Relaxed structures from a DFT study of randomly placed Cu atoms on Al sites in IrAl (Pm-3m); 6.1 per 100 lattice sites, or 12% of the Al sites

They can include metastable forms, forms that only their symmetry keeps from distorting, and reference structures, such as a clean host or a free molecule. Many lattices were held, and may come from another functional. Learned potentials proposed many of the starting structures, and made any amorphous part.

A periodic cell (93 Al, 13 Cu and 106 Ir atoms), relaxed in PBEsol with the lattice free:
212
Lattice="-0.0003 -11.9428 5.9681 2.9768 -5.9707 -11.9347 14.9123 2.9886 2.9892" pbc="T T T"
Cu 4.466 -7.458 -10.441
Ir 8.943 -5.957 -8.96
Ir 5.99 -5.941 -8.954
Ir 2.964 -8.964 -8.941
Ir 5.963 -8.939 -8.928
Ir 2.991 -5.959 -8.919
Ir 11.923 -5.958 -8.926
Cu 4.467 -13.438 -7.469
Al 4.486 -10.494 -7.471
Al 7.443 -10.454 -7.513
Al 4.487 -7.45 -7.502
Al 7.45 -7.457 -7.464
Al 10.413 -7.457 -7.457
Al 4.497 -4.457 -7.459
Al 10.41 -4.456 -7.455
Al 13.411 -4.462 -7.451
Al 16.444 -4.429 -7.454
Al 13.406 -7.457 -7.449
Al 7.447 -4.467 -7.434
Ir 2.982 -14.921 -5.964
Ir 5.959 -14.944 -5.962
Ir 2.961 -11.928 -5.961
Ir 5.956 -11.918 -5.973
Ir 8.937 -11.917 -5.978
Ir 11.929 -11.92 -5.959
Ir 8.933 -8.954 -5.967
Ir 11.91 -8.951 -5.966
Ir 14.893 -8.956 -5.959
Ir 2.988 -8.948 -5.975
Ir 5.963 -8.949 -5.96
Ir 2.987 -5.967 -5.959
Ir 5.958 -5.984 -5.968
Ir 8.947 -5.981 -5.971
Ir 11.919 -5.962 -5.953
Ir 14.898 -5.967 -5.955
Ir 2.976 -2.998 -5.955
Ir 5.955 -2.977 -5.968
Ir 8.954 -2.981 -5.973
Ir 11.919 -2.981 -5.957
Ir 14.895 -2.988 -5.949
Al 4.448 -16.443 -4.488
Al 7.45 -16.372 -4.49
Al 4.51 -13.437 -4.514
Cu 7.455 -13.426 -4.488
Al 10.389 -13.433 -4.516
Al 13.404 -13.427 -4.464
Al 4.481 -10.461 -4.484
Al 7.447 -10.496 -4.489
Al 13.407 -10.466 -4.471
Al 16.441 -10.46 -4.481
Al 4.478 -7.467 -4.477
Al 10.422 -7.466 -4.47
Al 13.404 -7.469 -4.467
Al 16.412 -7.465 -4.481
Al 7.456 -7.437 -4.464
Al 1.498 -4.484 -4.475
Al 4.517 -4.472 -4.467
Cu 7.456 -4.453 -4.46
Al 10.389 -4.466 -4.466
Al 13.41 -4.459 -4.469
Al 16.411 -4.466 -4.476
Al 13.4 -1.471 -4.468
Al 16.413 -1.485 -4.512
Al 10.416 -10.464 -4.445
Al 10.384 -1.485 -4.421
Ir 2.994 -14.906 -2.974
Ir 5.958 -14.922 -2.981
Ir 8.949 -14.932 -2.979
Ir 11.917 -14.923 -2.961
Ir 14.888 -14.939 -2.981
Ir 8.935 -11.951 -2.98
Ir 11.92 -11.962 -2.983
Ir 2.976 -11.94 -2.989
Ir 5.947 -11.939 -2.969
Ir 14.895 -11.925 -2.991
Ir 2.983 -8.962 -2.999
Ir 5.959 -8.964 -2.99
Ir 8.917 -8.953 -3.001
Ir 11.928 -8.952 -2.994
Ir 14.907 -8.955 -2.986
Ir 2.984 -5.977 -2.993
Ir 5.945 -5.994 -2.975
Ir 8.957 -5.989 -2.963
Ir 11.927 -5.968 -2.977
Ir 14.913 -5.967 -2.984
Ir 2.972 -3.001 -2.996
Ir 5.945 -2.991 -2.961
Ir 8.947 -3.009 -2.952
Ir 11.945 -2.996 -2.984
Ir 14.921 -2.979 -2.973
Al 4.475 -13.443 -1.481
Al 7.451 -13.431 -1.482
Al 10.415 -13.408 -1.477
Al 13.442 -13.427 -1.483
Cu 16.408 -13.433 -1.493
Al 1.5 -10.457 -1.455
Al 4.488 -10.466 -1.485
Al 7.482 -10.455 -1.481
Cu 10.416 -10.456 -1.492
Al 13.376 -10.457 -1.488
Al 16.406 -10.484 -1.494
Al 1.503 -7.462 -1.483
Al 7.446 -7.462 -1.474
Al 10.421 -7.496 -1.495
Al 13.414 -7.471 -1.491
Al 16.411 -7.471 -1.495
Al 1.502 -4.482 -1.479
Al 7.44 -4.484 -1.504
Al 13.418 -4.473 -1.488
Al 16.411 -4.477 -1.49
Al 10.427 -4.437 -1.484
Al 1.496 -1.491 -1.452
Al 4.474 -1.495 -1.5
Al 7.479 -1.491 -1.509
Cu 10.431 -1.474 -1.483
Al 13.379 -1.486 -1.484
Al 4.481 -7.465 -1.448
Al 4.479 -4.472 -1.447
Ir 2.992 -11.969 -0.004
Ir 11.925 -11.954 0.011
Ir 5.956 -11.933 0.012
Ir 8.94 -11.936 0.014
Ir 14.903 -11.925 0.014
Ir 2.986 -8.972 -0.042
Ir 5.979 -8.977 -0.008
Ir 11.934 -8.951 0.004
Ir 14.918 -8.953 -0.01
Ir 8.94 -8.94 0.006
Ir 2.955 -5.977 -0.017
Ir 5.991 -5.972 -0.005
Ir 8.961 -5.97 0.004
Ir 11.93 -5.972 -0.004
Ir 14.917 -5.974 -0.009
Ir 2.985 -2.98 -0.02
Ir 5.974 -2.965 0.014
Ir 8.941 -2.999 0.034
Ir 11.945 -3.002 0.027
Ir 14.917 -2.987 0.003
Ir 2.997 0.008 -0.004
Ir 5.96 -0.004 0.007
Ir 8.925 0.004 0.029
Ir 11.947 0.002 0.032
Ir 14.925 -0.011 -0.002
Al 1.493 -13.409 1.496
Al 4.51 -13.433 1.503
Cu 7.47 -13.449 1.516
Al 7.459 -10.485 1.515
Al 13.414 -10.456 1.506
Al 16.409 -10.452 1.499
Cu 1.495 -10.442 1.488
Al 4.443 -10.413 1.507
Al 10.426 -10.447 1.512
Al 1.529 -7.511 1.518
Cu 4.472 -7.452 1.487
Al 7.435 -7.48 1.529
Al 10.432 -7.466 1.496
Al 13.411 -7.479 1.495
Al 1.532 -4.45 1.495
Cu 4.465 -4.507 1.498
Al 7.429 -4.474 1.494
Al 10.428 -4.478 1.505
Al 13.419 -4.479 1.498
Al 4.441 -1.516 1.488
Al 7.46 -1.475 1.489
Al 10.432 -1.48 1.466
Al 13.42 -1.476 1.502
Al 10.435 1.513 1.46
Al 13.421 1.499 1.485
Ir 2.983 -11.976 2.985
Ir 14.926 -11.955 2.998
Ir 5.953 -11.941 3.001
Ir 8.932 -11.92 3.008
Ir 11.945 -11.936 2.983
Ir 2.996 -8.978 2.992
Ir 5.97 -8.985 2.976
Ir 14.908 -8.976 2.972
Ir 8.958 -8.937 2.968
Ir 11.942 -8.931 2.989
Ir 2.962 -5.973 2.969
Ir 5.973 -5.958 2.97
Ir 11.93 -5.965 2.989
Ir 14.896 -5.96 2.959
Ir 8.967 -5.948 2.976
Ir 5.98 -2.954 2.989
Ir 8.949 -2.969 3.002
Ir 11.922 -2.977 3
Ir 14.901 -2.987 2.986
Ir 11.919 0.006 3.011
Ir 14.893 -0.014 2.985
Al 1.504 -10.412 4.44
Al 4.473 -10.459 4.472
Cu 10.43 -10.465 4.49
Al 7.476 -10.4 4.48
Al 13.386 -10.448 4.483
Al 4.47 -7.469 4.458
Cu 7.443 -7.458 4.465
Al 10.401 -7.491 4.479
Al 13.462 -7.464 4.485
Al 7.433 -4.519 4.469
Al 10.429 -4.483 4.481
Al 13.425 -4.481 4.479
Al 13.428 -1.487 4.487
Ir 0.005 -11.942 5.938
Ir 14.894 -2.976 5.945
Ir 5.961 -8.975 5.96
Ir 14.912 -8.98 5.969
Ir 8.948 -8.933 5.999
Ir 11.939 -8.924 5.974
Ir 11.922 -5.966 5.962
Ir 14.881 -5.974 5.958
Al 7.457 -10.44 7.449
Al 13.428 -7.469 7.492

A periodic cell (93 Al, 13 Cu and 106 Ir atoms), relaxed in PBEsol with the lattice free:
212
Lattice="-2.9819 11.9371 5.9638 2.9808 -5.9701 11.9302 14.9162 2.9869 -0.0021" pbc="T T T"
Al 1.489 1.531 1.477
Al 4.475 1.49 1.486
Al 7.49 1.494 1.479
Cu 10.443 1.49 1.49
Al 10.449 4.448 1.478
Al 7.463 4.473 1.481
Al 13.424 4.484 1.48
Ir 2.978 -0.008 2.985
Ir 5.96 0.006 2.976
Ir -0.019 2.975 3
Ir 2.998 2.964 3.006
Ir 5.968 2.984 2.985
Ir 8.944 2.999 2.99
Ir 11.948 3.005 2.984
Ir 14.918 2.991 2.969
Ir -0.008 5.96 2.994
Ir 3.001 5.962 2.99
Ir 5.974 5.957 2.978
Ir 8.955 5.97 2.969
Ir 11.922 5.989 2.973
Al 1.494 4.472 4.441
Al 4.471 7.467 4.446
Al 7.465 10.439 4.441
Al 1.483 -1.491 4.482
Al 4.484 -1.493 4.487
Al 1.482 1.493 4.482
Al 4.473 1.492 4.483
Al 7.461 1.505 4.477
Al 10.439 1.488 4.452
Al 13.414 1.47 4.511
Al 4.479 4.477 4.469
Al 7.472 4.479 4.473
Al 10.449 4.478 4.48
Al 13.412 4.484 4.473
Al 1.497 7.448 4.462
Al -1.485 7.451 4.46
Al 7.459 7.459 4.468
Al 10.436 7.472 4.5
Al 13.418 7.465 4.468
Al 10.437 10.445 4.471
Ir 5.961 0.031 5.949
Ir 14.924 3.013 5.948
Ir 8.939 5.962 5.949
Ir 11.946 8.974 5.949
Ir 2.979 -0.002 5.965
Ir 8.943 0.031 5.956
Ir 11.904 0.011 5.976
Ir 14.936 0.022 5.963
Ir 0.002 3.003 5.982
Ir 2.985 2.99 5.972
Ir 5.962 3 5.965
Ir 8.946 2.993 5.971
Ir 11.914 3.001 5.957
Ir 0.008 5.964 5.979
Ir 2.987 5.964 5.963
Ir 5.958 5.973 5.956
Ir 11.943 5.973 5.952
Ir 0.008 8.941 5.973
Ir 2.98 8.948 5.964
Ir 5.962 8.945 5.967
Ir 8.93 8.963 5.959
Ir 0.004 11.914 5.977
Ir 2.974 11.927 5.971
Ir 5.955 11.917 5.953
Ir 8.967 11.923 5.954
Ir 11.94 11.938 5.951
Al 1.445 -1.494 7.495
Al 4.511 -1.492 7.462
Cu 7.459 -1.503 7.483
Al 10.41 -1.49 7.458
Al 1.495 1.495 7.474
Al 4.48 1.479 7.48
Al 7.458 1.473 7.483
Al 10.461 1.486 7.467
Cu 13.424 1.503 7.466
Al 13.422 4.449 7.469
Al 1.492 4.482 7.47
Al 4.475 4.478 7.498
Al 7.459 4.485 7.465
Al 10.44 4.512 7.497
Al 1.5 7.456 7.468
Al 4.481 7.465 7.458
Al 7.492 7.462 7.481
Cu 10.437 7.473 7.464
Al 13.382 7.466 7.477
Al -1.498 10.442 7.455
Al 1.493 10.44 7.457
Al 4.477 10.448 7.453
Al 10.434 10.411 7.493
Al 13.422 10.446 7.462
Al 7.459 10.477 7.463
Al 10.409 13.428 7.451
Ir 2.98 -2.997 8.92
Ir 8.98 -2.987 8.946
Ir 2.991 -0.011 8.929
Ir 2.975 2.981 8.936
Ir 5.971 2.995 8.934
Ir 8.933 2.986 8.934
Ir 11.916 2.981 8.939
Ir 2.977 5.991 8.93
Ir 5.96 5.99 8.926
Ir 8.928 5.966 8.948
Ir 11.954 5.974 8.941
Ir 2.989 8.964 8.939
Ir 5.952 8.959 8.94
Ir 8.953 11.951 8.941
Ir 11.943 11.966 8.922
Ir 5.949 -2.978 8.951
Ir 5.959 0.017 8.952
Ir 8.959 0.022 8.955
Ir 11.925 -0.02 8.967
Ir 14.902 -0.028 8.954
Ir 0.01 3.008 8.962
Ir 14.917 3.026 8.954
Ir 0.007 5.979 8.965
Ir 0.008 8.951 8.954
Ir 8.915 8.96 8.957
Ir 11.956 8.97 8.951
Ir 5.945 11.931 8.951
Al 4.488 -4.477 10.413
Cu 7.465 -1.503 10.419
Al 10.414 -1.507 10.424
Al 13.419 -1.496 10.433
Al 16.401 -1.457 10.432
Al 1.504 1.455 10.447
Al 4.488 1.508 10.434
Al 10.429 1.509 10.427
Al 13.441 1.502 10.402
Cu 16.399 1.487 10.432
Al 7.456 4.492 10.447
Al 13.381 4.482 10.433
Al 10.433 7.466 10.406
Cu 10.433 10.465 10.434
Al 13.376 10.454 10.448
Al 4.489 -1.507 10.459
Al 7.451 1.474 10.46
Al 1.536 4.483 10.455
Cu 4.467 4.484 10.462
Cu 10.445 4.476 10.451
Al 4.482 7.432 10.487
Al 1.508 7.467 10.467
Al 7.45 7.456 10.476
Al 13.412 7.465 10.451
Al 7.493 10.445 10.455
Al 4.489 10.457 10.468
Ir 2.978 -3.022 11.916
Ir 5.979 -3.029 11.938
Ir 11.931 -2.986 11.914
Ir 14.934 -2.98 11.91
Ir 2.992 -0.004 11.918
Ir 5.975 0 11.932
Ir 8.968 -0.013 11.949
Ir 11.93 -0.014 11.929
Ir 14.891 -0.002 11.944
Ir 2.97 2.961 11.926
Ir 5.967 2.98 11.927
Ir 8.939 2.973 11.921
Ir 11.94 2.952 11.917
Ir 14.904 2.999 11.937
Ir -0.012 5.977 11.933
Ir 2.955 5.975 11.929
Ir 5.977 5.962 11.928
Ir 8.963 5.982 11.933
Ir 11.941 5.987 11.925
Ir 14.919 5.978 11.925
Ir -0.003 8.96 11.926
Ir 2.98 8.981 11.898
Ir 5.973 8.98 11.904
Ir 11.923 8.96 11.944
Ir 8.964 -3.011 11.953
Ir 8.959 8.953 11.955
Cu 4.476 -1.512 13.413
Al 7.424 -1.501 13.378
Al 1.504 1.485 13.399
Al 4.48 1.473 13.395
Al 7.452 1.504 13.393
Al 10.431 1.517 13.402
Al 13.414 1.498 13.399
Al 16.441 1.493 13.37
Al 1.529 4.474 13.414
Cu 4.464 4.492 13.395
Al 7.462 4.48 13.411
Cu 10.449 4.464 13.391
Al 13.386 4.471 13.395
Al 10.439 7.432 13.415
Al 1.541 7.475 13.427
Cu 4.474 7.464 13.42
Al 7.427 7.456 13.4
Al 13.408 7.458 13.398
Al 10.439 10.489 13.394
Al 13.418 10.45 13.418
Ir 2.979 2.956 14.924
Ir 5.961 2.967 14.918
Ir 8.945 2.971 14.922
Ir 11.943 2.967 14.918
Ir 14.913 2.985 14.898
Ir 2.967 5.948 14.937
Ir 5.972 5.949 14.929
Ir -0.013 5.955 14.902
Ir 8.96 5.971 14.918
Ir 11.944 5.969 14.917
Ir 14.916 5.962 14.894
Ir 8.975 8.945 14.905
Ir 11.929 8.943 14.907
Al 1.498 4.471 16.386
Al 4.474 4.475 16.362
Al 7.455 4.484 16.388
Al 4.475 7.495 16.359
Al 7.451 7.452 16.366
Al 10.443 7.451 16.428
Al 13.418 7.454 16.385
Ir 0.005 5.95 17.884

A periodic cell (93 Al, 13 Cu and 106 Ir atoms), relaxed in PBEsol with the lattice free:
212
Lattice="-0.0012 -5.9672 11.9365 -8.9451 8.9524 5.97 -11.928 -8.9539 -2.9844" pbc="T T T"
Al -13.442 -7.457 -1.452
Al -10.42 -7.473 -1.52
Ir -11.907 -8.962 -0.012
Ir -14.936 -5.96 0.005
Ir -11.909 -5.976 0.005
Ir -8.94 -5.965 0.01
Ir -8.956 -2.99 0
Ir -5.956 -2.98 0.01
Ir -0.018 -0.016 0.003
Al -13.422 -4.523 1.448
Al -4.468 -4.461 1.446
Cu -13.451 -7.493 1.49
Al -10.468 -7.458 1.473
Al -16.403 -4.512 1.49
Al -10.42 -4.486 1.469
Al -7.424 -4.464 1.475
Al -13.426 -1.494 1.496
Al -10.434 -1.507 1.483
Al -7.422 -1.499 1.451
Al -4.46 -1.491 1.49
Al -1.512 -1.484 1.515
Al -4.471 1.466 1.525
Ir -11.889 -8.95 2.994
Ir -8.921 -8.944 2.982
Ir -11.911 -5.955 2.993
Ir -8.928 -5.977 2.984
Ir -5.949 -5.982 2.988
Ir -14.912 -5.939 3.003
Ir -17.89 -2.989 2.983
Ir -14.911 -2.984 2.988
Ir -11.932 -2.995 2.985
Ir -8.946 -2.995 2.988
Ir -5.969 -3.012 2.994
Ir -2.99 -3.024 2.978
Ir -17.893 -0.031 2.979
Ir -14.889 -0.016 2.969
Ir -11.919 -0.022 2.981
Ir -8.952 -0.027 2.987
Ir -5.994 -0.017 2.986
Ir -2.993 -0.018 2.965
Ir -8.932 2.953 2.994
Ir -5.979 3 2.981
Al -13.421 -10.444 4.442
Al -13.427 -7.478 4.427
Al -10.471 4.482 4.433
Al -10.444 -10.431 4.47
Al -10.445 -7.469 4.467
Al -7.444 -7.458 4.486
Al -16.4 -4.488 4.464
Al -13.428 -4.496 4.46
Al -10.436 -4.496 4.464
Al -7.446 -4.488 4.479
Al -4.465 -4.452 4.517
Al -19.397 -1.484 4.477
Al -16.408 -1.454 4.463
Al -13.421 -1.495 4.464
Al -10.433 -1.509 4.467
Al -7.413 -1.506 4.475
Cu -4.449 -1.478 4.49
Cu -1.518 -1.475 4.476
Cu -16.398 1.487 4.469
Al -13.443 1.531 4.461
Al -10.432 1.486 4.465
Al -7.424 1.49 4.463
Cu -4.451 1.463 4.479
Cu -13.41 4.501 4.459
Al -7.469 4.487 4.47
Ir -11.941 -11.902 5.955
Ir -14.912 -8.941 5.989
Ir -11.936 -8.943 5.982
Ir -8.954 -8.94 5.973
Ir -14.912 -5.973 5.982
Ir -11.938 -5.973 5.977
Ir -8.957 -5.974 5.973
Ir -5.98 -5.994 5.958
Ir -17.878 -2.995 5.963
Ir -14.909 -2.995 5.963
Ir -11.935 -2.998 5.963
Ir -8.964 -2.995 5.969
Ir -6 -2.993 5.973
Ir -2.964 -3 5.978
Ir -17.886 -0.016 5.987
Ir -14.885 -0.024 5.969
Ir -11.924 -0.016 5.952
Ir -8.961 -0.01 5.959
Ir -6.001 0.006 5.986
Ir -2.984 -0.004 6.004
Ir -14.889 2.971 5.98
Ir -11.909 2.96 5.967
Ir -8.951 2.979 5.964
Ir -5.986 2.998 5.977
Ir -11.898 5.975 5.966
Ir -8.942 5.965 5.967
Al -19.412 -1.486 7.449
Al -4.465 -1.517 7.418
Al -16.385 1.503 7.414
Al -4.463 1.477 7.412
Al -13.43 -10.453 7.497
Al -10.442 -10.48 7.486
Al -16.398 -7.467 7.473
Al -13.426 -7.467 7.466
Al -10.447 -7.474 7.479
Al -7.444 -7.461 7.515
Al -4.439 -7.42 7.508
Al -16.402 -4.479 7.46
Al -13.423 -4.477 7.461
Al -10.433 -4.486 7.467
Al -7.41 -4.477 7.472
Cu -4.474 -4.468 7.462
Al -1.532 -4.494 7.46
Al -16.4 -1.486 7.452
Al -13.422 -1.485 7.451
Al -10.437 -1.494 7.456
Al -7.444 -1.487 7.457
Al -13.414 1.497 7.452
Al -10.444 1.499 7.452
Al -7.454 1.486 7.451
Al -10.458 4.495 7.451
Al -7.463 4.476 7.456
Ir -5.978 -8.954 8.925
Ir -8.978 -5.948 8.946
Ir -5.979 -5.938 8.947
Ir -17.879 -2.979 8.941
Ir -14.905 -2.976 8.949
Ir -11.931 -2.975 8.944
Ir -8.957 -2.971 8.948
Ir -11.924 -0.006 8.938
Ir -8.956 0.002 8.942
Ir -11.927 2.967 8.946
Ir -8.95 2.971 8.945
Ir -8.927 5.945 8.943
Ir -11.95 -11.944 8.961
Ir -8.955 -11.911 8.967
Ir -8.976 -8.952 8.954
Ir -14.924 -8.928 8.962
Ir -11.94 -8.934 8.96
Ir -17.885 -5.962 8.954
Ir -14.909 -5.953 8.965
Ir -11.946 -5.957 8.963
Ir -2.963 -5.928 8.962
Ir -20.844 -2.993 8.952
Ir -5.977 -2.948 8.974
Ir -2.978 -2.944 8.966
Ir -14.903 -0.001 8.951
Ir -5.961 0.015 8.967
Ir -5.96 2.976 8.957
Al -7.419 -10.444 10.438
Al -10.409 -7.464 10.45
Cu -4.486 -7.48 10.422
Cu -7.424 -7.449 10.44
Al -4.457 -4.496 10.417
Al -1.466 -4.467 10.446
Al -10.442 4.508 10.447
Al -7.461 4.471 10.446
Cu -13.431 -10.461 10.458
Al -10.477 -10.457 10.454
Al -16.41 -7.45 10.463
Al -13.423 -7.489 10.459
Al -19.399 -4.459 10.478
Al -16.407 -4.462 10.456
Al -13.415 -4.462 10.457
Al -10.435 -4.469 10.454
Al -7.45 -4.499 10.455
Al -16.407 -1.485 10.457
Al -13.413 -1.478 10.465
Al -10.436 -1.484 10.492
Al -7.452 -1.49 10.454
Al -4.468 -1.493 10.452
Al -13.406 1.488 10.464
Al -10.446 1.498 10.494
Al -7.464 1.486 10.456
Ir -17.877 -5.96 11.924
Ir -11.937 -5.967 11.938
Ir -2.973 -5.953 11.928
Ir -14.908 -5.948 11.935
Ir -5.949 -5.94 11.935
Ir -17.881 -2.959 11.923
Ir -14.911 -2.977 11.929
Ir -11.939 -2.996 11.926
Ir -8.934 -2.996 11.932
Ir -5.96 -2.969 11.946
Ir -3.005 -2.991 11.932
Ir -14.919 -0.005 11.932
Ir -11.95 -0.007 11.926
Ir -8.92 0 11.921
Ir -11.929 2.98 11.91
Ir -8.932 3 11.926
Ir -14.92 -8.927 11.956
Ir -11.933 -8.933 11.954
Ir -8.968 -5.965 11.95
Ir -5.956 0.007 11.957
Al -16.403 -7.458 13.426
Cu -19.391 -4.464 13.437
Al -13.421 -4.47 13.432
Al -10.429 -4.452 13.427
Al -7.431 -4.5 13.428
Cu -10.435 -1.466 13.438
Al -7.479 -1.498 13.441
Al -4.437 -1.502 13.443
Cu -10.438 1.477 13.436
Al -7.492 1.501 13.441
Al -16.44 -4.461 13.475
Al -16.397 -1.481 13.453
Al -13.398 -1.482 13.486
Ir -14.906 -3 14.89
Ir -11.915 -3.033 14.915
Ir -11.918 0.002 14.912
Ir -8.919 -0.001 14.938
Ir -5.958 0.007 14.926
Ir -8.938 3.004 14.91
Al -10.473 1.507 16.373
Al -7.472 1.532 16.408
